Relaxed structures: Fm-3m CaO(100) on P42/mnm MgSb2O6(100)

4 cells of CaO(100) on 1 of MgSb2O6(100), with [001] along [010]; the film is strained by −3.0% and −3.5% in the plane and +1.8% along its normal. The learned potential PET-MAD placed the film on the substrate, for up to three pairs of terminations. DFT then relaxed up to 6 Å on each side of the interface, with the rest of the substrate held and the rest of the film rigid, and the same atoms of each slab alone.

The interface (32 Ca, 8 Mg, 80 O and 16 Sb atoms), relaxed in r2SCAN+rVV10:
136
Lattice="4.6503 0 0 0 9.2538 0 0 0 51.2" pbc="T T F"
O 2.917 2.961 6.535
O 2.921 6.292 6.536
O 3.145 0 6.665
Mg 2.368 4.627 7.509
Sb 2.409 1.557 7.643
Sb 2.41 7.695 7.643
O 1.311 0 8.369
O 1.269 3.017 8.481
O 1.268 6.237 8.48
O 3.679 1.556 9.12
O 3.696 4.627 9.086
O 3.677 7.698 9.121
Mg 0.024 0 9.998
Sb 4.636 3.082 9.971
Sb 4.635 6.173 9.97
O 0.886 4.628 10.848
O 0.942 1.589 10.881
O 0.942 7.665 10.881
O 3.221 0.001 11.436
O 3.256 3.043 11.399
O 3.256 6.211 11.4
Sb 2.325 1.55 12.314
Mg 2.325 4.627 12.314
Sb 2.325 7.703 12.314
O 1.437 0 13.203
O 1.404 3.041 13.235
O 1.404 6.212 13.235
O 3.729 1.585 13.719
O 3.729 7.668 13.719
O 3.762 4.627 13.751
Mg 0 0 14.639
Sb 0 3.076 14.639
Sb 0 6.177 14.639
O 0.888 4.627 15.528
O 0.921 1.585 15.56
O 0.921 7.668 15.56
O 3.246 3.041 16.044
O 3.246 6.212 16.044
O 3.213 0 16.076
Sb 2.325 1.55 16.965
Mg 2.325 4.627 16.965
Sb 2.325 7.703 16.965
O 1.437 0 17.853
O 1.404 3.041 17.885
O 1.404 6.212 17.885
O 3.729 1.585 18.369
O 3.762 4.627 18.401
O 3.729 7.668 18.369
Mg 0 0 19.29
Sb 0 3.076 19.29
Sb 0 6.177 19.29
O 0.924 1.585 20.215
O 0.889 4.627 20.181
O 0.924 7.669 20.215
O 3.204 0 20.743
O 3.266 3.039 20.724
O 3.266 6.213 20.724
Sb 2.315 1.54 21.625
Mg 2.34 4.626 21.621
Sb 2.316 7.713 21.625
O 1.367 3.041 22.516
O 1.368 6.211 22.514
O 1.394 9.252 22.554
O 3.615 1.6 23.099
O 3.616 7.651 23.099
O 3.633 4.625 23.262
Sb 0.075 3.071 23.961
Sb 0.077 6.178 23.959
Mg 4.615 9.251 24.094
O 0.953 4.625 24.852
O 0.425 1.678 25.175
O 0.424 7.568 25.177
Ca 4.372 2.26 27.546
Ca 1.998 4.596 27.499
Ca 4.372 6.933 27.546
O 4.31 4.596 27.606
Ca 2.008 9.222 27.582
O 2.058 2.288 27.691
O 2.058 6.902 27.69
O 4.329 9.224 27.678
Ca 2.025 2.289 30.008
O 4.352 2.283 30.024
O 2.008 4.595 30.005
Ca 4.335 4.595 29.983
Ca 2.026 6.902 30.008
O 4.353 6.907 30.022
O 2.014 9.222 30.009
Ca 4.34 9.222 30.018
O 2.018 2.282 32.442
Ca 4.343 2.282 32.442
Ca 2.018 4.595 32.442
O 4.343 4.595 32.442
O 2.018 6.909 32.442
Ca 4.343 6.909 32.442
Ca 2.018 9.222 32.442
O 4.343 9.222 32.442
Ca 2.018 2.282 34.883
O 4.343 2.282 34.883
O 2.018 4.595 34.883
Ca 4.343 4.595 34.883
Ca 2.018 6.909 34.883
O 4.343 6.909 34.883
O 2.018 9.222 34.883
Ca 4.343 9.222 34.883
O 2.018 2.282 37.323
Ca 4.343 2.282 37.323
Ca 2.018 4.595 37.323
O 4.343 4.595 37.323
O 2.018 6.909 37.323
Ca 4.343 6.909 37.323
Ca 2.018 9.222 37.323
O 4.343 9.222 37.323
Ca 2.018 2.282 39.764
O 4.343 2.282 39.764
O 2.018 4.595 39.764
Ca 4.343 4.595 39.764
Ca 2.018 6.909 39.764
O 4.343 6.909 39.764
O 2.018 9.222 39.764
Ca 4.343 9.222 39.764
O 2.018 2.282 42.179
Ca 4.347 2.283 42.195
Ca 2.022 4.596 42.195
O 4.343 4.595 42.179
O 2.018 6.909 42.179
Ca 4.347 6.91 42.195
Ca 2.022 9.223 42.195
O 4.343 9.222 42.179
Ca 2.019 2.28 44.615
O 4.343 2.279 44.571
O 2.018 4.592 44.571
Ca 4.345 4.593 44.615
Ca 2.019 6.906 44.615
O 4.343 6.906 44.571
O 2.018 9.219 44.571
Ca 4.345 9.22 44.615

The strained slab of Fm-3m CaO(100) alone (32 Ca and 32 O atoms), relaxed in r2SCAN+rVV10:
64
Lattice="4.6503 0 0 0 9.2538 0 0 0 30.24" pbc="T T F"
O 1.985 2.275 6.65
Ca 4.311 2.275 6.623
Ca 1.985 4.588 6.623
Ca 4.311 6.901 6.624
Ca 1.985 9.215 6.623
O 4.31 4.588 6.65
O 1.985 6.902 6.651
O 4.311 9.215 6.65
Ca 1.985 2.275 9.031
O 4.31 2.275 9.02
O 1.985 4.588 9.02
Ca 4.31 4.588 9.032
Ca 1.985 6.902 9.032
O 4.31 6.902 9.02
O 1.985 9.215 9.02
Ca 4.31 9.215 9.031
O 1.985 2.276 11.457
Ca 4.31 2.276 11.457
Ca 1.985 4.589 11.457
O 4.31 4.589 11.457
O 1.985 6.902 11.457
Ca 4.31 6.902 11.457
Ca 1.985 9.216 11.457
O 4.31 9.216 11.457
Ca 1.985 2.276 13.897
O 4.31 2.276 13.897
O 1.985 4.589 13.897
Ca 4.31 4.589 13.897
Ca 1.985 6.902 13.897
O 4.31 6.902 13.897
O 1.985 9.216 13.897
Ca 4.31 9.216 13.897
O 1.985 2.276 16.338
Ca 4.31 2.276 16.338
Ca 1.985 4.589 16.338
O 4.31 4.589 16.338
O 1.985 6.902 16.338
Ca 4.31 6.902 16.338
Ca 1.985 9.216 16.338
O 4.31 9.216 16.338
Ca 1.985 2.276 18.779
O 4.31 2.276 18.779
O 1.985 4.589 18.779
Ca 4.31 4.589 18.779
Ca 1.985 6.902 18.779
O 4.31 6.902 18.779
O 1.985 9.216 18.779
Ca 4.31 9.216 18.779
O 1.985 2.276 21.194
Ca 4.314 2.277 21.21
Ca 1.989 4.59 21.21
O 4.31 4.589 21.194
O 1.985 6.902 21.194
Ca 4.314 6.904 21.21
Ca 1.989 9.217 21.21
O 4.31 9.216 21.194
Ca 1.986 2.273 23.63
O 4.311 2.273 23.586
O 1.985 4.586 23.586
Ca 4.311 4.587 23.63
Ca 1.986 6.9 23.63
O 4.311 6.9 23.586
O 1.985 9.213 23.586
Ca 4.311 9.214 23.63
